Relaxed structures: Fd-3m Bi2Ru2O7(111) on Fm-3m Cu(111)

1 cell of Bi2Ru2O7(111) on 9 of Cu(111), with [1-10] along [10-1]; the film is strained by +4.3% and +4.3% in the plane and −2.1% along its normal. The learned potential PET-MAD placed the film on the substrate, for up to three pairs of terminations. DFT then relaxed up to 6 Å on each side of the interface, with the rest of the substrate held and the rest of the film rigid, and the same atoms of each slab alone.

The strained slab of Fd-3m Bi2Ru2O7(111) alone (8 Bi, 28 O and 8 Ru atoms), relaxed in r2SCAN+rVV10:
44
Lattice="7.5718 0 0 -3.7859 6.5574 0 0 0 24" pbc="T T F"
O 6.377 0.73 6.887
O 1.601 0.709 7.223
O 3.892 4.801 7.247
O -0.05 4.604 7.567
Ru -0.033 0.069 7.983
Bi 2.036 3.724 8.013
Bi 3.468 0.061 8.199
Bi -1.887 3.545 8.209
O 3.693 2.503 8.886
O -2.159 5.61 9.099
O 2.372 5.673 9.094
O -0.017 1.508 9.191
O -1.499 3.489 10.488
O 1.552 3.497 10.494
O 0.012 6.09 10.546
Ru 0.024 2.106 10.958
Bi 3.552 2.431 11.005
Ru -1.849 5.468 11.048
Ru 1.915 5.484 11.01
O 1.531 0.85 11.41
O 3.794 4.79 11.422
O 6.157 0.817 11.493
O -1.393 5.233 12.841
O -0.073 2.6 12.886
O 1.565 5.178 12.898
O 3.783 2.262 13.437
Bi 5.846 1.264 13.738
Ru 0.006 4.369 13.847
Bi 2.044 0.989 14.112
Bi 3.629 4.401 14.056
O -1.538 3.419 14.778
O 1.609 3.462 14.784
O -0.033 6.137 14.82
O -0.057 0.154 14.982
O 2.326 1.299 16.349
O 3.799 3.845 16.307
O 5.329 1.29 16.635
Ru 1.895 3.306 16.679
Ru -1.854 3.373 16.664
Ru 0.028 6.356 16.724
Bi 7.291 0.458 17.048
O 0.008 2.623 17.028
O -1.3 5.095 17.096
O 1.493 5.156 17.072

The interface (8 Bi, 54 Cu, 28 O and 8 Ru atoms), relaxed in r2SCAN+rVV10:
98
Lattice="7.5718 0 0 -3.7859 6.5574 0 0 0 35.84" pbc="T T F"
Cu 1.262 0.724 6.762
Cu 3.786 0.724 6.762
Cu 6.31 0.724 6.762
Cu 0.001 2.909 6.762
Cu 2.524 2.909 6.762
Cu 5.048 2.909 6.762
Cu -1.261 5.095 6.762
Cu 1.262 5.095 6.762
Cu 3.786 5.095 6.762
Cu 0 1.452 8.79
Cu 2.524 1.452 8.79
Cu 5.048 1.452 8.79
Cu -1.262 3.638 8.79
Cu 1.262 3.638 8.79
Cu 3.786 3.638 8.79
Cu -2.524 5.824 8.79
Cu 0 5.824 8.79
Cu 2.524 5.824 8.79
Cu 0.005 0.002 10.822
Cu 2.529 0.002 10.822
Cu 5.053 0.002 10.822
Cu -1.257 2.188 10.822
Cu 1.267 2.188 10.822
Cu 3.791 2.188 10.822
Cu -2.519 4.374 10.822
Cu 0.005 4.374 10.822
Cu 2.529 4.374 10.822
Cu 5.051 2.932 12.849
Cu 1.265 0.733 12.906
Cu 3.774 0.744 12.86
Cu 6.328 0.745 12.865
Cu 0.006 2.92 12.885
Cu 2.524 2.922 12.886
Cu -1.275 5.115 12.871
Cu 1.266 5.114 12.871
Cu 3.806 5.116 12.877
Cu 5.038 1.5 14.839
Cu -1.287 3.675 14.898
Cu 1.256 3.68 14.934
Cu 3.797 3.673 14.906
Cu -0.061 5.856 14.875
Cu 2.572 5.851 14.883
Cu 0.017 1.48 14.986
Cu 2.497 1.487 14.992
Cu -2.528 5.875 15.064
Cu 5.034 0.013 16.711
Cu 3.813 2.237 16.923
Cu 6.253 2.235 16.894
Cu -0.078 4.425 16.914
Cu 2.571 4.416 16.93
Cu -0.038 0.072 17.143
Cu 2.522 0.08 17.133
Cu 1.241 2.34 17.079
Cu 5.03 4.394 17.061
O 1.206 2.85 19
O 2.779 0.437 19.079
O 7.253 0.45 19.084
Bi 1.226 6.186 19.305
Ru -0.624 2.49 19.393
Ru 3.031 2.47 19.402
Ru -2.548 5.671 19.412
O -1.115 4.352 19.747
O 4.997 1.802 19.797
O 3.479 4.385 19.837
O -0.306 2.242 21.301
O 2.762 2.172 21.325
O -2.629 6.082 21.319
O 1.163 5.812 21.431
Bi 3.212 4.789 22.13
Ru 1.184 1.338 22.251
Bi -0.589 4.435 22.289
Bi 4.768 1.36 22.389
O 4.963 3.611 22.883
O 1.113 3.036 23.229
O 7.306 0.448 23.255
O 2.754 0.498 23.265
O 4.991 0.777 24.628
O -0.303 4.787 24.626
O 2.764 4.779 24.724
Ru 6.88 0.288 25.148
Ru 1.168 3.407 25.118
Ru 3.143 0.172 25.155
Bi 4.744 3.888 25.252
O -0.163 2.104 25.514
O -2.602 6.098 25.559
O 2.713 2.172 25.694
O -0.165 6.47 26.921
O 1.211 3.881 27.076
O 2.671 6.523 27.092
O 4.454 3.905 27.436
Bi 2.787 2.505 27.964
Bi -0.603 2.943 27.972
Ru 1.064 5.89 28.205
Bi -3.28 5.869 28.386
O 0.826 1.639 28.749
O -0.256 4.782 29.037
O 4.794 0.822 29.118
O 2.489 4.936 29.12

The strained slab of Fd-3m Bi2Ru2O7(111) alone (8 Bi, 28 O and 8 Ru atoms), relaxed in r2SCAN+rVV10:
44
Lattice="7.5718 0 0 -3.7859 6.5574 0 0 0 24" pbc="T T F"
O -0.138 0.543 6.997
O 2.694 0.524 7.008
O 1.25 2.93 7.021
Bi 0.823 6.054 7.093
Ru -0.532 2.387 7.322
Ru 3.027 2.472 7.411
Ru -2.6 5.805 7.421
O 4.966 1.759 7.463
O -1.029 4.499 7.533
O 3.597 4.371 7.814
O -0.343 2.279 9.205
O 1.167 5.832 9.157
O 2.707 2.307 9.259
O -2.651 6.151 9.27
Bi 3.124 4.652 9.998
Ru 1.18 1.405 10.164
Bi -0.635 4.612 10.246
Bi 5.053 1.347 10.328
O 4.97 3.612 10.76
O 7.16 0.586 11.126
O 1.089 3.151 11.108
O 2.717 0.508 11.186
O 4.968 0.842 12.532
O -0.326 4.852 12.53
O 2.741 4.843 12.628
Ru 1.145 3.472 13.021
Ru 3.12 0.237 13.059
Ru 6.856 0.353 13.052
Bi 4.721 3.953 13.156
O -0.186 2.169 13.418
O -2.625 6.163 13.462
O 2.69 2.237 13.598
O -0.188 6.535 14.825
O 6.434 0.03 14.996
O 1.188 3.946 14.98
O 4.431 3.97 15.34
Bi 2.763 2.57 15.868
Bi -0.626 3.008 15.876
Ru 1.041 5.955 16.109
Bi -3.304 5.934 16.29
O 0.803 1.704 16.653
O -0.279 4.846 16.941
O 4.771 0.887 17.022
O 2.465 5.001 17.024
